Relaxed structures: P21/m ZrTe3(001) on Fd-3m Ge(100)

2 cells of ZrTe3(001) on 3 of Ge(100), with [010] along [011]; the film is strained by +1.4% and +0.7% in the plane and −0.1% along its normal. The learned potential PET-MAD placed the film on the substrate, for up to three pairs of terminations. DFT then relaxed up to 6 Å on each side of the interface, with the rest of the substrate held and the rest of the film rigid, and the same atoms of each slab alone.

The interface (48 Ge, 6 H, 24 Te and 8 Zr atoms), relaxed in r2SCAN+rVV10:
86
Lattice="4.0008 0 0 0 12.0024 0 0 0 56" pbc="T T F"
H 1.194 2.016 7.345
H 1.194 6.016 7.345
H 1.194 10.017 7.345
H 2.812 2.007 7.35
H 2.812 6.008 7.35
H 2.812 10.009 7.35
Ge 0.005 2.009 8.289
Ge 0.005 6.01 8.289
Ge 0.005 10.011 8.289
Ge 0.003 0.008 9.667
Ge 0.003 4.009 9.667
Ge 0.003 8.01 9.667
Ge 2.004 0.005 11.076
Ge 2.004 4.005 11.076
Ge 2.004 8.006 11.076
Ge 2.001 2.004 12.497
Ge 2.001 6.005 12.497
Ge 2.001 10.006 12.497
Ge 0 2 13.914
Ge 0 6.001 13.914
Ge 0 10.002 13.914
Ge 0 0 15.328
Ge 0 4.001 15.328
Ge 0 8.002 15.328
Ge 2 0 16.742
Ge 2 4.001 16.742
Ge 2 8.002 16.742
Ge 2 2 18.157
Ge 2 6.001 18.157
Ge 2 10.002 18.157
Ge 0 2 19.572
Ge 0 6.001 19.572
Ge 0 10.002 19.572
Ge 0 0 20.986
Ge 0 4.001 20.986
Ge 0 8.002 20.986
Ge 2 0 22.401
Ge 2 4.001 22.401
Ge 2 8.002 22.401
Ge 2 2 23.815
Ge 2 6.001 23.815
Ge 2 10.002 23.815
Ge 3.995 1.981 25.227
Ge 0.001 9.979 25.235
Ge 0.003 6.008 25.256
Ge 0.052 3.974 26.635
Ge 0.017 11.985 26.645
Ge 0.081 8.002 26.714
Ge 2.05 3.97 28.093
Ge 2.014 11.854 28.094
Ge 2.098 8.151 28.204
Ge 1.615 1.917 29.354
Ge 1.633 6.002 29.378
Ge 1.161 10.047 29.553
Te 2.409 5.227 31.846
Te 2.438 2.102 31.907
Te 2.503 8.195 32.039
Te 2.512 11.08 31.989
Zr 0.488 0.553 33.569
Zr 0.467 6.713 33.576
Te 0.429 3.647 34.685
Te 0.461 9.648 34.744
Te 2.479 0.633 35.753
Te 2.469 6.635 35.768
Zr 2.461 3.644 36.887
Zr 2.461 9.645 36.887
Te 0.467 2.234 38.56
Te 0.455 5.002 38.63
Te 0.467 8.235 38.56
Te 0.455 11.003 38.63
Te 2.461 0.677 41.943
Te 2.461 6.678 41.943
Te 2.465 3.431 42.032
Te 2.465 9.432 42.032
Zr 0.462 2.02 43.7
Zr 0.462 8.022 43.7
Te 0.462 5.037 44.802
Te 0.462 11.038 44.802
Te 2.461 2.027 45.884
Te 2.461 8.028 45.884
Zr 2.462 5.039 46.986
Zr 2.462 11.04 46.986
Te 0.459 0.404 48.698
Te 0.469 3.642 48.675
Te 0.459 6.406 48.698
Te 0.469 9.644 48.675

The strained slab of P21/m ZrTe3(001) alone (24 Te and 8 Zr atoms), relaxed in r2SCAN+rVV10:
32
Lattice="4.0008 0 0 0 12.0024 0 0 0 30.24" pbc="T T F"
Te 2.546 1.832 6.715
Te 2.548 5.091 6.698
Te 2.546 7.833 6.715
Te 2.548 11.093 6.697
Zr 0.546 0.455 8.441
Zr 0.547 6.456 8.441
Te 0.546 3.46 9.532
Te 0.546 9.461 9.532
Te 2.547 0.454 10.615
Te 2.547 6.455 10.615
Zr 2.547 3.46 11.714
Zr 2.547 9.461 11.714
Te 0.552 2.05 13.387
Te 0.552 8.051 13.387
Te 0.54 4.817 13.457
Te 0.54 10.818 13.457
Te 2.546 0.492 16.769
Te 2.546 6.494 16.769
Te 2.55 3.247 16.859
Te 2.55 9.248 16.859
Zr 0.548 1.836 18.526
Zr 0.548 7.837 18.526
Te 0.547 4.853 19.628
Te 0.547 10.854 19.628
Te 2.547 1.843 20.711
Te 2.547 7.844 20.711
Zr 2.548 4.855 21.813
Zr 2.548 10.856 21.813
Te 0.544 0.22 23.525
Te 0.554 3.458 23.501
Te 0.544 6.221 23.525
Te 0.554 9.459 23.501
